Relaxed structures from a DFT study of a Si dangling bond (backed by two Si and one O) near the interface of Al2O3 on Si(001)

They can include metastable forms and reference structures, such as a clean host or a free molecule. Learned potentials proposed many of the starting structures, and made any amorphous part.

A reaction's end (Al54H5O93Si104, charge +1), relaxed in r2SCAN:
256
Lattice="10.8885 0 0 0 10.8885 0 0.0498 0.3116 31.9149" pbc="T T T"
O 4.023 7.098 0.069
Si 0.203 5.289 0.484
Si 5.11 5.941 0.493
Si 5.996 10.415 0.508
Si 8.342 2.567 0.555
Si 7.699 8.726 0.629
Si 10.583 0.302 0.672
Si 3.033 8.25 0.712
H 3.115 3.436 1.476
Si 1.4 1.468 1.787
Si 1.387 6.928 1.78
Si 6.788 6.949 1.85
Si 6.86 1.321 1.851
Si 9.569 4.146 1.852
Si 9.429 9.616 1.921
Si 4.179 4.372 2.011
Si 4.318 9.653 2.001
Si 2.846 0.169 3.164
Si 0.062 2.832 3.232
Si 5.551 2.841 3.172
Si 8.219 5.576 3.152
Si 0.043 8.279 3.165
Si 2.729 5.669 3.305
Si 8.203 0.125 3.36
Si 5.554 8.264 3.383
Si 1.426 9.682 4.509
Si 4.148 1.538 4.572
Si 9.611 1.498 4.636
Si 1.405 4.224 4.603
Si 6.888 4.216 4.555
Si 9.566 6.94 4.559
Si 4.119 6.963 4.679
Si 6.883 9.639 4.719
Si 0.088 0.12 5.943
Si 0.037 5.588 5.948
Si 5.507 5.558 5.948
Si 5.482 0.159 5.977
Si 2.779 2.87 5.954
Si 8.236 2.881 5.959
Si 8.258 8.275 6.01
Si 2.755 8.352 5.963
Si 1.423 1.494 7.32
Si 6.867 1.518 7.327
Si 4.144 4.222 7.314
Si 9.581 4.238 7.335
Si 6.858 6.92 7.335
Si 1.407 6.963 7.313
Si 4.117 9.687 7.34
Si 9.622 9.666 7.327
Si 2.764 0.142 8.706
Si 8.246 0.143 8.673
Si 0.05 2.856 8.681
Si 5.497 2.881 8.681
Si 2.789 5.595 8.664
Si 8.224 5.585 8.706
Si 0.069 8.319 8.696
Si 5.493 8.307 8.678
Si 4.137 1.513 10.027
Si 1.417 4.234 10.019
Si 9.579 6.981 10.043
Si 6.878 9.669 10.029
Si 9.579 1.503 10.076
Si 6.86 4.226 10.059
Si 4.144 6.941 10.057
Si 1.404 9.672 10.085
Si 5.534 0.178 11.359
Si 2.76 2.853 11.376
Si 8.188 2.855 11.434
Si 0.056 5.614 11.363
Si 5.545 5.611 11.431
Si 2.771 8.293 11.416
Si 8.222 8.321 11.429
Si 0.036 0.137 11.466
Si 4.171 4.181 12.69
Si 9.549 4.292 12.703
Si 4.192 9.688 12.668
Si 1.413 1.522 12.797
Si 6.84 1.485 12.835
Si 1.389 6.934 12.78
Si 6.911 6.967 12.847
Si 9.528 9.682 12.848
Si 2.831 5.522 14.007
Si 10.852 2.943 14.052
Si 5.535 8.422 14.099
Si 2.86 10.994 14.055
Si 5.458 2.867 14.164
Si 8.28 5.574 14.224
Si 10.883 8.277 14.166
Si 8.158 0.148 14.277
Si 4.156 6.975 15.263
Si 1.446 4.197 15.362
Si 1.442 9.678 15.368
Si 9.505 1.662 15.521
Si 6.832 4.203 15.538
Si 4.101 1.48 15.554
Si 9.599 6.946 15.686
Si 6.769 9.685 15.717
Si 0.468 0.611 16.415
Si 2.162 2.292 16.57
Si 2.677 8.141 16.618
Si 5.691 5.909 16.654
Si 0.522 5.812 16.757
Si 7.958 2.735 17.042
Si 7.973 8.104 17.032
Si 5.588 0.437 17.088
O 1.577 7.022 17.17
O 6.846 6.914 17.312
O 6.966 1.387 17.509
H 0.158 0.332 17.848
H 4.894 5.363 17.77
O 3.596 8.723 17.802
O 2.19 2.367 18.238
O 0.434 5.047 18.208
O 8.524 8.759 18.4
O 8.281 3.348 18.481
O 5.183 0.395 18.729
Al 1.067 3.634 19.245
Al 1.609 0.863 19.28
O 1.497 10.038 19.29
Al 7.024 0.904 19.395
Al 3.72 8.281 19.462
O 8.786 0.627 19.606
O 2.504 4.681 19.606
O 5.419 7.62 19.634
O 0.347 2.062 19.701
Al 1.158 6.059 19.747
O 5.432 4.695 19.837
O 7.918 5.621 19.865
Al 8.649 9.655 19.924
Al 6.257 6.164 20.049
O 2.242 7.485 20.019
Al 7.617 3.785 20.139
O 10.686 7.221 20.099
O 6.579 2.297 20.325
O 6.907 10.184 20.305
Al 4.433 0.231 20.41
Al 0.851 8.794 20.358
O 2.884 1.065 20.517
Al 9.833 1.612 20.638
Al 3.912 4.436 20.58
O 0.277 4.685 20.574
Al 9.114 6.647 20.694
O 4.275 9.425 20.7
O 10.163 9.648 20.824
Al 6.014 8.753 20.957
O 8.067 8.121 21.08
O 9.065 3.145 21.175
O 4.136 3.047 21.645
O 6.113 6.585 21.815
O 5.22 0.737 21.934
O 3.416 5.502 22.02
O 10.604 0.952 22.076
Al 2.822 1.91 22.07
Al 5.849 2.499 22.064
O 6.92 4.051 22.07
Al 10.418 4.45 22.131
O 1.38 9.236 22.114
O 9.076 5.71 22.233
O 1.528 3.116 22.396
Al 10.654 10.055 22.531
O 6.212 9.149 22.733
Al 4.654 6.473 22.776
O 7.356 1.674 22.93
Al 8.197 8.465 22.869
Al 6.658 10.942 22.938
Al 8.322 3.118 22.975
Al 2.164 4.659 22.97
O 0.713 5.62 23.033
Al 7.219 5.576 23.085
O 9.984 8.327 23.185
O 3.983 7.981 23.273
O 8.324 10.213 23.334
O 2.201 0.919 23.375
Al 2.425 8.787 23.408
Al 0.438 1.854 23.517
O 10.068 3.202 23.461
Al 10.903 7.005 23.913
O 7.658 7.158 23.935
O 5.258 2.72 23.996
O 5.466 5.585 24.045
O 7.94 4.352 24.31
Al 4.972 9.189 24.277
O 10.77 10.805 24.273
O 2.949 4.178 24.46
O 5.701 10.835 24.515
O 1.455 7.851 24.556
Al 4.717 4.197 24.708
O 3.179 9.761 24.759
Al 9.163 10.445 24.893
Al 2.123 0.471 25.123
Al 5.063 1.424 25.13
O 1.047 2.098 25.317
O 10.274 6.147 25.329
Al 8.9 5.041 25.566
Al 7.402 7.666 25.596
O 5.743 8.322 25.646
O 3.442 1.61 25.806
O 8.56 9.011 25.798
Al 2.341 3.181 25.883
O 8.611 0.59 26.235
Al 2.009 8.48 26.162
O 7.755 6.109 26.418
O 4.431 4.225 26.51
O 1.423 10.251 26.464
O 5.895 1.962 26.611
O 1.926 4.94 26.705
O 3.47 7.511 26.708
O 9.897 4.226 26.808
Al 0.286 5.811 26.878
Al 3.701 5.821 27.145
O 0.791 7.558 27.144
Al 7.393 1.339 27.203
Al 5.186 8.16 27.394
Al 8.224 9.694 27.457
Al 4.723 2.789 27.71
O 7.178 8.247 27.8
Al 0.408 10.857 27.781
O 2.562 2.854 27.925
Al 9.707 2.989 28.005
O 5.423 6.429 28.027
Al 7.707 6.581 28.124
O 9.944 9.714 28.052
O 7.997 2.633 28.194
O 7.062 10.867 28.257
O 10.651 1.53 28.385
O 4.672 9.43 28.403
Al 1.918 4.433 28.513
O 9.441 6.906 28.528
Al 10.684 8.115 28.5
O 0.458 5.301 28.675
O 4.392 1.338 28.815
O 3.338 5.329 28.894
O 5.595 3.754 28.962
O 1.769 10.9 28.994
Al 2.67 1.497 29.1
Al 5.451 10.745 29.15
O 7.941 5.217 29.246
Al 5.019 5.386 29.416
Al 7.282 3.621 29.522
Al 9.797 5.417 29.636
O 9.952 3.511 29.701
O 0.662 8.433 29.898
Al 10.721 1.961 30.232
O 1.642 2.412 30.365
Al 1.354 9.864 30.407
O 5.69 10.936 30.858
O 5.617 5.651 30.981
O 0.179 11.123 31.006
O 7.537 3.178 31.147
O 10.2 6.056 31.183
H 8.19 8.675 31.162
H 3.635 3.167 31.404
O 2.591 9.66 31.546
O 1.423 4.552 31.789
O 9.723 1.914 31.879
Si 2.223 3.129 31.873

A reaction's end (Al54H5O93Si104, charge +1), relaxed in r2SCAN:
256
Lattice="10.8885 0 0 0 10.8885 0 0.0498 0.3116 31.9149" pbc="T T T"
O 1.458 4.346 0.013
O 4.016 7.105 0.11
Si 8.354 2.582 0.532
Si 2.768 3.512 0.472
Si 0.2 5.363 0.521
Si 5.114 5.957 0.521
Si 5.996 10.433 0.481
Si 10.607 0.378 0.637
Si 7.707 8.749 0.615
Si 3.029 8.275 0.711
H 2.129 2.054 0.901
Si 6.86 1.338 1.829
Si 9.558 4.174 1.846
Si 1.365 6.996 1.809
Si 6.804 6.975 1.843
Si 9.447 9.662 1.882
Si 4.144 4.4 2.046
Si 4.319 9.671 1.997
Si 1.288 1.352 2.092
Si 5.52 2.823 3.158
Si 8.204 5.586 3.159
Si 0.016 8.321 3.185
Si 2.873 0.11 3.283
Si 8.194 0.14 3.341
Si 0.004 2.902 3.318
Si 2.68 5.691 3.321
Si 5.544 8.269 3.378
Si 6.853 4.219 4.546
Si 4.152 1.549 4.618
Si 9.546 6.956 4.569
Si 1.397 9.66 4.581
Si 9.57 1.496 4.67
Si 1.391 4.259 4.659
Si 4.104 6.967 4.681
Si 6.879 9.646 4.712
Si 0.066 0.133 5.977
Si 5.489 0.159 5.998
Si 2.766 2.88 5.984
Si 8.197 2.89 5.975
Si 0.012 5.616 5.98
Si 5.487 5.562 5.953
Si 2.746 8.332 6.001
Si 8.239 8.285 6.021
Si 1.408 1.503 7.345
Si 4.134 4.231 7.335
Si 9.554 4.245 7.346
Si 6.841 6.923 7.342
Si 9.602 9.668 7.349
Si 6.854 1.52 7.356
Si 1.393 6.962 7.353
Si 4.109 9.688 7.354
Si 2.751 0.142 8.719
Si 8.232 0.145 8.697
Si 0.027 2.864 8.695
Si 5.481 2.883 8.701
Si 2.774 5.59 8.691
Si 8.202 5.589 8.719
Si 0.052 8.326 8.719
Si 5.479 8.305 8.693
Si 4.121 1.511 10.041
Si 1.399 4.23 10.038
Si 6.863 9.666 10.044
Si 9.568 1.504 10.095
Si 6.847 4.227 10.075
Si 4.132 6.94 10.075
Si 9.563 6.98 10.056
Si 1.393 9.674 10.102
Si 5.518 0.175 11.371
Si 2.743 2.847 11.39
Si 8.174 2.853 11.448
Si 0.04 5.613 11.376
Si 5.532 5.609 11.447
Si 2.757 8.291 11.429
Si 8.207 8.318 11.443
Si 0.025 0.137 11.482
Si 4.157 4.174 12.699
Si 9.536 4.289 12.715
Si 4.179 9.684 12.679
Si 1.401 1.516 12.813
Si 6.827 1.478 12.844
Si 1.376 6.93 12.79
Si 6.9 6.963 12.86
Si 9.516 9.677 12.858
Si 2.817 5.515 14.014
Si 10.84 2.938 14.062
Si 5.524 8.418 14.107
Si 2.849 10.986 14.066
Si 5.443 2.857 14.171
Si 8.267 5.567 14.236
Si 10.87 8.271 14.176
Si 8.146 0.141 14.284
Si 4.142 6.97 15.264
Si 1.438 4.186 15.371
Si 1.428 9.672 15.375
Si 9.493 1.655 15.525
Si 6.818 4.191 15.541
Si 4.094 1.466 15.563
Si 9.591 6.935 15.695
Si 6.76 9.675 15.724
Si 0.451 0.601 16.423
Si 2.154 2.278 16.576
Si 2.665 8.136 16.622
Si 5.675 5.899 16.651
Si 0.513 5.799 16.767
Si 7.947 2.725 17.045
Si 7.964 8.091 17.036
Si 5.586 0.425 17.098
O 1.567 7.013 17.168
O 6.842 6.895 17.297
O 6.96 1.378 17.509
H 0.134 0.311 17.849
H 4.874 5.357 17.765
O 3.598 8.719 17.792
O 2.2 2.349 18.237
O 0.427 5.029 18.209
O 8.511 8.748 18.401
O 8.28 3.348 18.473
O 5.189 0.368 18.734
Al 1.074 3.621 19.249
Al 1.616 0.846 19.287
O 1.506 10.022 19.27
Al 7.023 0.885 19.409
Al 3.741 8.267 19.451
O 8.785 0.611 19.598
O 2.517 4.67 19.576
O 5.444 7.622 19.586
O 0.349 2.048 19.684
Al 1.175 6.044 19.75
O 5.44 4.693 19.82
O 7.931 5.619 19.852
Al 8.651 9.64 19.933
Al 6.269 6.162 20.017
O 2.26 7.47 19.999
Al 7.624 3.782 20.142
O 10.701 7.202 20.088
O 6.583 2.292 20.318
Al 0.866 8.776 20.347
O 6.909 10.169 20.324
Al 4.441 11.086 20.421
O 2.897 1.041 20.509
Al 9.832 1.604 20.625
Al 3.919 4.423 20.562
O 0.307 4.67 20.584
Al 9.127 6.639 20.694
O 4.29 9.391 20.708
O 10.18 9.629 20.8
Al 6.034 8.705 20.972
O 8.087 8.113 21.083
O 9.072 3.138 21.158
O 4.143 3.034 21.62
O 6.115 6.623 21.773
O 5.225 0.729 21.931
O 10.612 0.931 22.045
O 3.416 5.491 21.995
Al 2.833 1.896 22.059
Al 5.855 2.498 22.061
O 6.933 4.057 22.052
Al 10.434 4.443 22.138
O 1.389 9.205 22.104
O 9.088 5.698 22.226
O 1.545 3.102 22.392
Al 10.658 10.033 22.511
Al 4.661 6.466 22.739
O 6.229 9.134 22.741
O 7.368 1.669 22.912
Al 8.215 8.448 22.884
Al 6.675 10.929 22.91
Al 8.331 3.117 22.968
Al 2.18 4.644 22.969
O 0.724 5.601 23.053
Al 7.231 5.577 23.088
O 10.004 8.305 23.175
O 2.187 0.876 23.325
O 3.993 7.962 23.258
O 8.359 10.217 23.262
O 10.077 3.176 23.44
Al 2.435 8.759 23.402
Al 0.441 1.819 23.493
Al 10.911 6.99 23.938
O 5.287 2.735 23.964
O 5.496 5.576 23.98
O 7.667 7.148 23.952
O 10.775 10.803 24.246
O 7.957 4.35 24.306
Al 4.991 9.172 24.273
O 2.99 4.158 24.444
O 5.737 10.823 24.501
O 1.474 7.83 24.569
Al 4.761 4.213 24.702
O 3.201 9.738 24.737
Al 9.158 10.472 24.839
Al 2.14 0.431 25.073
Al 5.077 1.42 25.079
O 1.04 2.055 25.287
O 10.265 6.161 25.357
Al 8.878 5.068 25.584
Al 7.411 7.679 25.634
O 5.725 8.292 25.647
O 3.447 1.566 25.683
O 8.575 9.037 25.713
Al 2.327 3.141 25.835
O 8.579 0.598 26.195
Al 2.022 8.449 26.18
O 7.73 6.104 26.443
O 1.441 10.225 26.436
O 4.514 4.345 26.485
O 5.88 2.008 26.558
O 1.855 4.886 26.621
O 3.485 7.438 26.75
O 9.875 4.236 26.814
Al 0.28 5.763 26.916
Al 3.42 5.709 27.054
Al 7.364 1.366 27.165
O 0.818 7.531 27.182
Al 5.2 8.118 27.414
Al 8.241 9.753 27.367
O 2.753 2.869 27.711
Al 4.742 2.864 27.67
O 7.25 8.299 27.695
Al 0.41 10.872 27.723
Al 9.673 2.987 27.984
O 9.949 9.732 27.979
O 7.967 2.649 28.166
Al 7.62 6.599 28.164
O 7.061 10.893 28.219
O 10.63 1.536 28.324
O 5.661 6.544 28.26
O 4.681 9.424 28.385
O 9.441 6.9 28.526
Al 10.659 8.137 28.484
O 0.505 5.243 28.693
O 4.441 1.356 28.78
Al 1.906 4.204 28.762
O 3.328 5.275 28.836
Al 2.712 1.541 28.931
O 1.795 10.947 28.929
O 5.61 3.775 28.957
Al 5.461 10.755 29.107
O 7.96 5.232 29.293
Al 5.009 5.398 29.404
Al 7.295 3.638 29.514
Al 9.808 5.422 29.608
O 9.899 3.515 29.686
O 1.661 2.713 29.879
O 0.576 8.565 29.904
Al 10.87 2.084 30.145
Al 1.41 9.938 30.357
O 5.695 10.922 30.835
O 0.393 0.433 31.022
O 5.502 5.558 31.039
O 7.519 3.166 31.147
H 3.576 3.269 31.242
O 10.249 6.046 31.168
H 8.191 8.685 31.151
O 2.618 9.651 31.511
O 9.767 1.975 31.883

A reaction's end (Al54H5O93Si104, charge +1), relaxed in HSE06:
256
Lattice="10.8885 0 0 0 10.8885 0 0.0498 0.3116 31.9149" pbc="T T T"
O 1.433 4.318 0.073
O 3.997 7.101 0.136
Si 8.35 2.584 0.541
Si 2.748 3.497 0.519
Si 0.185 5.354 0.542
Si 5.1 5.959 0.531
Si 5.989 10.432 0.496
Si 10.603 0.397 0.646
Si 7.7 8.757 0.648
Si 3.01 8.269 0.73
H 2.13 2.027 0.924
Si 6.855 1.34 1.837
Si 1.353 6.99 1.829
Si 9.537 4.179 1.865
Si 6.787 6.98 1.859
Si 9.445 9.676 1.898
Si 4.306 9.672 2.004
Si 1.28 1.364 2.118
Si 4.142 4.404 2.067
Si 5.519 2.825 3.171
Si 8.189 5.595 3.175
Si 0.009 8.328 3.198
Si 2.868 0.112 3.298
Si 10.883 2.919 3.335
Si 2.676 5.696 3.339
Si 8.191 0.15 3.352
Si 5.534 8.277 3.39
Si 4.149 1.553 4.629
Si 6.848 4.222 4.56
Si 9.539 6.963 4.578
Si 1.395 9.663 4.593
Si 9.566 1.506 4.681
Si 1.387 4.266 4.674
Si 4.099 6.975 4.695
Si 6.875 9.654 4.718
Si 0.064 0.14 5.983
Si 5.487 0.165 6.005
Si 2.764 2.885 5.992
Si 8.195 2.898 5.985
Si 5.484 5.568 5.962
Si 10.896 5.626 5.989
Si 2.742 8.338 6.013
Si 8.235 8.293 6.027
Si 4.132 4.237 7.341
Si 6.839 6.93 7.347
Si 1.407 1.508 7.35
Si 6.853 1.526 7.362
Si 9.553 4.252 7.353
Si 1.39 6.968 7.361
Si 4.109 9.695 7.36
Si 9.6 9.676 7.353
Si 2.752 0.15 8.723
Si 8.234 0.153 8.7
Si 0.028 2.871 8.698
Si 5.481 2.89 8.705
Si 2.775 5.598 8.695
Si 8.203 5.598 8.722
Si 0.052 8.335 8.722
Si 5.48 8.313 8.696
Si 4.123 1.518 10.043
Si 1.402 4.235 10.039
Si 6.867 9.672 10.044
Si 9.57 1.512 10.095
Si 6.847 4.235 10.075
Si 4.134 6.947 10.075
Si 9.565 6.988 10.057
Si 1.395 9.682 10.103
Si 5.524 0.183 11.366
Si 2.745 2.854 11.391
Si 8.177 2.863 11.444
Si 0.045 5.621 11.371
Si 5.535 5.618 11.445
Si 2.761 8.299 11.427
Si 8.211 8.326 11.441
Si 0.03 0.146 11.48
Si 4.162 4.183 12.694
Si 9.542 4.297 12.707
Si 4.186 9.692 12.673
Si 1.406 1.524 12.814
Si 6.831 1.488 12.838
Si 1.382 6.937 12.785
Si 6.905 6.97 12.856
Si 9.523 9.686 12.852
Si 2.822 5.523 14.008
Si 10.843 2.946 14.055
Si 5.53 8.425 14.101
Si 2.861 10.997 14.06
Si 5.451 2.869 14.164
Si 8.278 5.576 14.225
Si 10.878 8.278 14.165
Si 8.152 0.151 14.271
Si 4.155 6.972 15.259
Si 1.44 4.195 15.359
Si 1.444 9.674 15.358
Si 9.5 1.661 15.513
Si 6.835 4.2 15.529
Si 4.104 1.479 15.554
Si 9.601 6.945 15.683
Si 6.771 9.688 15.709
Si 0.468 0.608 16.394
Si 2.157 2.287 16.558
Si 5.699 5.908 16.641
Si 2.675 8.136 16.611
Si 0.52 5.806 16.758
Si 7.957 2.73 17.036
Si 7.978 8.107 17.02
Si 5.604 0.438 17.082
O 1.569 7.021 17.138
O 6.855 6.917 17.272
O 6.975 1.384 17.494
H 0.156 0.317 17.822
H 4.921 5.355 17.766
O 3.592 8.71 17.793
O 2.179 2.356 18.218
O 0.443 5.043 18.205
O 8.52 8.761 18.385
O 8.285 3.347 18.464
O 5.207 0.378 18.715
Al 1.07 3.624 19.246
Al 1.614 0.851 19.28
O 1.487 10.032 19.28
Al 7.033 0.89 19.398
Al 3.732 8.263 19.451
O 8.789 0.607 19.597
O 2.506 4.665 19.599
O 5.43 7.606 19.615
O 0.351 2.049 19.686
O 5.417 4.696 19.826
Al 1.165 6.042 19.753
O 7.921 5.609 19.857
Al 8.649 9.636 19.925
Al 6.26 6.148 20.047
O 2.247 7.473 19.994
Al 7.635 3.773 20.137
O 10.693 7.197 20.092
O 6.585 2.293 20.308
Al 0.856 8.776 20.348
O 6.912 10.169 20.308
Al 4.453 0.212 20.398
O 2.908 1.053 20.489
Al 9.836 1.598 20.624
Al 3.909 4.421 20.579
O 0.289 4.667 20.576
Al 9.12 6.631 20.695
O 4.291 9.408 20.68
O 10.168 9.618 20.806
Al 6.027 8.723 20.957
O 8.076 8.106 21.075
O 9.07 3.128 21.153
O 4.143 3.028 21.63
O 6.122 6.596 21.795
O 5.231 0.729 21.915
O 10.611 0.921 22.041
O 3.416 5.485 22.014
Al 2.832 1.888 22.051
Al 5.86 2.494 22.055
O 6.937 4.047 22.052
Al 10.432 4.439 22.136
O 1.378 9.192 22.108
O 9.087 5.693 22.225
O 1.55 3.096 22.393
Al 10.651 10.025 22.512
O 6.219 9.132 22.726
Al 4.665 6.458 22.752
O 7.366 1.665 22.908
Al 8.208 8.439 22.876
Al 6.669 10.925 22.901
Al 8.331 3.112 22.959
Al 2.178 4.635 22.976
O 0.723 5.593 23.051
Al 7.23 5.569 23.088
O 9.996 8.298 23.18
O 2.181 0.865 23.312
O 3.991 7.958 23.253
O 8.347 10.207 23.259
O 10.078 3.165 23.426
Al 2.43 8.749 23.4
Al 0.442 1.809 23.485
Al 10.908 6.983 23.934
O 5.29 2.729 23.968
O 5.494 5.567 23.993
O 7.662 7.144 23.951
O 10.761 10.8 24.242
O 7.969 4.347 24.3
Al 4.985 9.167 24.267
O 2.986 4.156 24.456
O 5.725 10.817 24.486
O 1.473 7.819 24.567
Al 4.758 4.202 24.703
O 3.192 9.726 24.73
Al 9.147 10.459 24.832
Al 2.136 0.423 25.062
Al 5.079 1.414 25.075
O 1.047 2.044 25.276
O 10.276 6.148 25.356
Al 8.883 5.067 25.579
Al 7.406 7.676 25.632
O 5.721 8.293 25.645
O 3.447 1.551 25.664
O 8.572 9.028 25.706
Al 2.341 3.117 25.829
O 8.557 0.574 26.195
Al 2.021 8.44 26.175
O 7.738 6.104 26.437
O 1.446 10.219 26.436
O 4.52 4.336 26.485
O 5.876 1.992 26.563
O 1.859 4.864 26.65
O 3.485 7.429 26.75
O 9.873 4.231 26.812
Al 0.279 5.756 26.92
Al 3.432 5.701 27.054
Al 7.359 1.354 27.175
O 0.819 7.523 27.18
Al 5.207 8.114 27.416
Al 8.239 9.752 27.354
O 2.775 2.851 27.697
Al 4.751 2.86 27.677
O 7.253 8.292 27.682
Al 0.415 10.864 27.725
Al 9.673 2.985 27.983
O 9.949 9.729 27.959
O 7.969 2.64 28.165
Al 7.628 6.594 28.156
O 7.064 10.883 28.229
O 10.634 1.533 28.316
O 5.669 6.54 28.261
O 4.696 9.414 28.395
O 9.445 6.897 28.529
Al 10.656 8.138 28.473
Al 1.912 4.202 28.715
O 0.504 5.236 28.691
O 4.448 1.351 28.794
O 3.34 5.263 28.829
Al 2.72 1.54 28.928
O 1.794 10.953 28.937
O 5.622 3.772 28.961
Al 5.467 10.746 29.121
O 7.97 5.229 29.286
Al 5.017 5.394 29.405
Al 7.309 3.635 29.517
Al 9.815 5.419 29.609
O 9.899 3.507 29.682
O 1.669 2.723 29.852
O 0.56 8.592 29.889
Al 10.886 2.088 30.131
Al 1.4 9.949 30.366
O 5.698 10.912 30.849
O 0.397 0.456 31.035
O 5.481 5.566 31.045
O 7.525 3.177 31.154
O 10.259 6.029 31.173
H 8.191 8.689 31.19
H 3.533 3.235 31.287
O 2.584 9.638 31.534
O 9.764 1.987 31.901
